Relaxed point defects in MnHfTa (I4mm)

Each is one defect in a periodic cell, named by the atoms that it adds and removes. Nearby atoms may have rearranged, and its site needn't be the most stable one. Unless it was free, the lattice is the bulk crystal's, which may come from another functional.

One Hf vacancy (Hf17Mn18Ta18, net moment 1.8 μB), relaxed in r2SCAN:
53
Lattice="-9.3897 0 0 0 -9.3897 0 0 0 10.0856" pbc="T T T"
Mn -3.126 -9.388 0.02
Mn -6.261 -6.261 0.017
Mn -3.128 -6.269 0.018
Mn -0.009 -6.271 0.02
Mn -9.388 -3.126 0.02
Mn -6.269 -3.127 0.018
Mn -3.127 -3.127 0.022
Mn -6.271 -0.009 0.02
Ta -7.835 -7.834 1.358
Ta -4.715 -7.827 1.424
Ta -1.565 -7.838 1.406
Ta -7.827 -4.714 1.424
Ta -4.696 -4.696 1.416
Ta -1.554 -4.711 1.426
Ta -7.838 -1.565 1.406
Ta -4.712 -1.554 1.426
Ta -1.572 -1.572 1.394
Mn -0.039 -0.038 3.284
Hf -6.257 -6.257 3.411
Hf -3.117 -6.259 3.408
Hf -6.259 -3.116 3.408
Hf -3.128 -3.128 3.405
Hf -0.008 -3.121 3.413
Hf -3.121 -0.008 3.413
Hf -6.378 -9.344 3.452
Hf -9.344 -6.378 3.452
Mn -4.69 -7.832 5.044
Mn -1.584 -7.825 5.016
Mn -7.832 -4.69 5.044
Mn -1.558 -4.701 5.05
Mn -7.826 -1.583 5.016
Mn -4.702 -1.558 5.05
Mn -1.551 -1.55 5.027
Mn -4.701 -4.701 5.063
Ta -9.354 -9.354 6.261
Ta -6.282 -6.282 6.411
Ta -0.011 -6.244 6.417
Ta -0.004 -3.119 6.438
Ta -6.244 -0.01 6.417
Ta -3.12 -0.004 6.438
Ta -3.141 -6.251 6.461
Ta -6.252 -3.14 6.461
Ta -3.132 -3.132 6.456
Hf -4.703 -7.83 8.445
Hf -1.547 -7.829 8.418
Hf -7.83 -4.703 8.445
Hf -7.829 -1.546 8.418
Hf -1.547 -1.547 8.419
Hf -7.833 -7.832 8.454
Hf -4.703 -4.703 8.454
Hf -1.568 -4.689 8.458
Hf -4.689 -1.568 8.458
Mn -0.013 -0.013 10.074

One Ta vacancy (Hf18Mn18Ta17, net moment 1.1 μB), relaxed in r2SCAN:
53
Lattice="-9.3897 0 0 0 -9.3897 0 0 0 10.0856" pbc="T T T"
Mn -3.121 -9.384 0.019
Mn -6.264 -6.264 0.006
Mn -3.131 -6.265 0.01
Mn -0.011 -6.262 0.014
Mn -9.384 -3.121 0.019
Mn -6.265 -3.131 0.01
Mn -3.123 -3.123 0.014
Mn -6.262 -0.011 0.014
Mn -0.007 -0.007 0.043
Ta -7.837 -7.837 1.396
Ta -4.709 -7.83 1.414
Ta -1.554 -7.83 1.443
Ta -7.83 -4.709 1.414
Ta -4.708 -4.708 1.415
Ta -1.571 -4.692 1.413
Ta -7.83 -1.554 1.443
Ta -4.692 -1.571 1.413
Ta -1.548 -1.548 1.447
Hf -6.302 -6.302 3.431
Hf -3.154 -6.252 3.406
Hf -0.008 -6.263 3.424
Hf -6.252 -3.154 3.406
Hf -3.133 -3.133 3.413
Hf -0.002 -3.119 3.424
Hf -6.263 -0.008 3.424
Hf -3.119 -0.002 3.424
Hf -9.346 -9.346 3.575
Mn -4.704 -4.704 5.05
Mn -4.694 -7.832 5.06
Mn -1.609 -7.796 5.073
Mn -7.832 -4.694 5.06
Mn -1.556 -4.696 5.071
Mn -7.796 -1.609 5.073
Mn -4.696 -1.556 5.071
Mn -1.574 -1.574 5.077
Ta -6.289 -9.376 6.401
Ta -9.376 -6.289 6.401
Ta -6.254 -6.254 6.43
Ta -3.125 -6.254 6.461
Ta -6.254 -3.125 6.461
Ta -3.117 -3.117 6.463
Ta -0.001 -3.128 6.455
Ta -3.128 -0.001 6.455
Mn -0.01 -0.01 6.538
Hf -4.715 -7.826 8.442
Hf -7.826 -4.715 8.442
Hf -7.839 -7.839 8.493
Hf -1.559 -7.82 8.464
Hf -4.694 -4.694 8.458
Hf -1.554 -4.693 8.452
Hf -7.82 -1.559 8.464
Hf -4.693 -1.554 8.452
Hf -1.552 -1.552 8.48

One Mn vacancy (Hf18Mn17Ta18), relaxed in r2SCAN:
53
Lattice="-9.3897 0 0 0 -9.3897 0 0 0 10.0856" pbc="T T T"
Mn -6.265 -6.265 0.021
Mn -3.125 -6.265 0.021
Mn 0 -6.251 0.013
Mn -6.265 -3.125 0.021
Mn -3.125 -3.125 0.021
Mn 0 -3.139 0.013
Mn -6.251 0 0.013
Mn -3.139 0 0.013
Ta -7.835 -7.835 1.379
Ta -4.695 -7.819 1.419
Ta -1.555 -7.835 1.379
Ta -7.819 -4.695 1.419
Ta -4.695 -4.695 1.419
Ta -1.57 -4.695 1.419
Ta -7.835 -1.555 1.379
Ta -4.695 -1.57 1.419
Ta -1.555 -1.555 1.379
Hf -6.262 -6.262 3.415
Hf -3.128 -6.262 3.415
Hf 0 -6.27 3.404
Hf -6.262 -3.128 3.415
Hf -3.128 -3.128 3.415
Hf 0 -3.12 3.404
Hf -6.27 0 3.404
Hf -3.12 0 3.404
Hf 0 0 3.436
Mn -7.818 -7.818 5.057
Mn -4.695 -7.827 5.059
Mn -1.572 -7.818 5.057
Mn -7.827 -4.695 5.059
Mn -4.695 -4.695 5.065
Mn -1.563 -4.695 5.059
Mn -7.818 -1.572 5.057
Mn -4.695 -1.563 5.059
Mn -1.572 -1.572 5.057
Ta 0 0 6.416
Ta -6.263 -6.263 6.463
Ta -3.126 -6.263 6.463
Ta 0 -6.268 6.461
Ta -6.263 -3.126 6.463
Ta -3.126 -3.126 6.463
Ta 0 -3.122 6.461
Ta -6.268 0 6.461
Ta -3.122 0 6.461
Hf -7.845 -7.845 8.47
Hf -4.695 -7.821 8.457
Hf -1.545 -7.845 8.47
Hf -7.821 -4.695 8.457
Hf -4.695 -4.695 8.462
Hf -1.569 -4.695 8.457
Hf -4.695 -1.569 8.457
Hf -7.845 -1.545 8.47
Hf -1.545 -1.545 8.47
